Relaxed structures: Fm-3m Al(100) on P-43m Cu3NbS4(100)

8 cells of Al(100) on 2 of Cu3NbS4(100), with [010] along [011]; the film is strained by −3.2% and −3.2% in the plane and +3.7% along its normal. The learned potential PET-MAD placed the film on the substrate, for up to three pairs of terminations. DFT then relaxed up to 6 Å on each side of the interface, with the rest of the substrate held and the rest of the film rigid, and the same atoms of each slab alone.

The interface (Al48Cu24Nb8S32), relaxed in r2SCAN+rVV10:
112
Lattice="5.4478 5.4478 0 -5.4478 5.4478 0 0 0 48" pbc="T T F"
Cu 2.723 2.729 7.41
S 1.376 1.378 8.571
S -1.334 4.114 8.574
S 1.337 6.786 8.572
S -1.372 9.522 8.569
Nb -2.721 2.725 9.754
Nb 2.727 2.726 9.939
Cu 0 2.785 9.902
Cu -2.665 5.447 9.901
Cu 2.659 5.452 9.902
Cu 0.005 8.108 9.905
S 4.041 6.854 11.154
S 1.407 9.488 11.155
S 1.392 4.055 11.259
S -1.394 6.839 11.26
Cu -2.723 2.725 12.552
Cu 2.723 2.725 12.624
S 1.389 1.389 13.976
S -1.389 4.059 13.976
S 4.058 4.059 13.976
S 1.389 6.837 13.976
Nb -2.724 2.724 15.311
Cu 0 2.724 15.311
Nb 2.724 2.724 15.311
Cu -2.724 5.448 15.311
Cu 2.724 5.448 15.311
Cu 0 8.172 15.311
S -1.389 1.389 16.646
S -4.059 4.059 16.646
S 1.389 4.059 16.646
S -1.389 6.837 16.646
Cu -2.724 2.724 18.035
Cu 2.724 2.724 18.035
S 1.389 1.389 19.424
S -1.389 4.059 19.424
S 4.058 4.059 19.424
S 1.389 6.837 19.424
Nb -2.724 2.724 20.759
Cu 0 2.724 20.759
Nb 2.724 2.724 20.759
Cu -2.724 5.448 20.759
Cu 2.724 5.448 20.759
Cu 0 8.172 20.759
S -1.389 1.389 22.093
S -4.059 4.059 22.093
S 1.389 4.059 22.093
S -1.389 6.837 22.093
Cu -2.721 2.727 23.427
Cu 2.727 2.726 23.498
S -1.372 4.073 24.765
S 1.381 6.828 24.767
S -4.034 6.858 24.871
S -1.404 9.49 24.87
Nb -2.719 2.726 26.081
Cu 0.008 2.777 26.112
Cu 2.677 5.447 26.112
Cu -2.666 5.453 26.113
Cu 0.002 8.124 26.113
Nb -2.719 8.174 26.266
S -1.38 1.387 27.402
S -4.057 4.066 27.403
S 1.318 4.137 27.462
S -1.308 6.765 27.462
Cu -2.716 2.727 28.835
Al 1.415 4.044 30.117
Al -1.4 6.859 30.117
Al -1.36 1.371 30.412
Al -4.073 4.085 30.411
Al -1.306 4.138 30.399
Al -4.115 6.777 30.397
Al 1.321 6.765 30.4
Al -1.318 9.574 30.397
Al 0.019 2.742 32.428
Al 2.718 5.44 32.427
Al -2.703 5.463 32.427
Al 0.007 5.452 32.427
Al -2.716 8.176 32.358
Al -0.004 8.162 32.427
Al -2.716 2.728 32.491
Al -5.44 5.452 32.499
Al -1.35 1.361 34.5
Al -4.083 4.095 34.5
Al -1.351 4.094 34.525
Al 1.368 4.091 34.482
Al -4.068 6.824 34.527
Al -1.353 6.812 34.482
Al 1.366 6.81 34.525
Al -1.365 9.527 34.527
Al -2.717 2.728 36.585
Al 0.007 2.728 36.585
Al -5.441 5.452 36.585
Al -2.717 5.452 36.585
Al 0.007 5.452 36.585
Al 2.731 5.452 36.585
Al -2.717 8.176 36.585
Al 0.007 8.176 36.585
Al -1.357 1.364 38.657
Al -4.081 4.088 38.657
Al -1.357 4.088 38.657
Al 1.367 4.088 38.657
Al -4.081 6.812 38.657
Al -1.357 6.812 38.657
Al 1.367 6.812 38.657
Al -1.357 9.536 38.657
Al -2.718 2.725 40.734
Al 0.006 2.725 40.734
Al -5.442 5.449 40.734
Al -2.718 5.449 40.734
Al 0.006 5.449 40.734
Al 2.73 5.449 40.734
Al -2.718 8.173 40.734
Al 0.006 8.173 40.734

The strained slab of Fm-3m Al(100) alone (Al48), relaxed in r2SCAN+rVV10:
48
Lattice="5.4478 5.4478 0 -5.4478 5.4478 0 0 0 24" pbc="T T F"
Al -1.355 1.367 6.69
Al -4.076 4.091 6.69
Al -1.352 4.091 6.69
Al 1.372 4.091 6.69
Al -4.079 6.815 6.69
Al -1.355 6.815 6.69
Al 1.368 6.815 6.69
Al -1.352 9.539 6.69
Al -2.716 2.729 8.812
Al 0.008 2.729 8.812
Al -5.439 5.452 8.812
Al -2.716 5.452 8.812
Al 0.008 5.452 8.812
Al 2.732 5.453 8.812
Al -2.715 8.176 8.812
Al 0.008 8.176 8.812
Al -1.353 1.367 10.932
Al -4.077 4.091 10.932
Al -1.353 4.091 10.932
Al 1.371 4.091 10.932
Al -4.077 6.815 10.932
Al -1.353 6.815 10.932
Al 1.371 6.815 10.932
Al -1.353 9.539 10.932
Al -2.715 2.729 13.028
Al 0.009 2.729 13.028
Al -5.439 5.453 13.028
Al -2.715 5.453 13.028
Al 0.009 5.453 13.028
Al 2.733 5.453 13.028
Al -2.715 8.177 13.028
Al 0.009 8.177 13.028
Al -1.355 1.365 15.099
Al -4.079 4.089 15.099
Al -1.355 4.089 15.099
Al 1.369 4.089 15.099
Al -4.079 6.813 15.099
Al -1.355 6.813 15.099
Al 1.369 6.813 15.099
Al -1.355 9.537 15.099
Al -2.716 2.726 17.176
Al 0.008 2.726 17.176
Al -5.44 5.45 17.176
Al -2.716 5.45 17.176
Al 0.008 5.45 17.176
Al 2.732 5.45 17.176
Al -2.716 8.174 17.176
Al 0.008 8.174 17.176
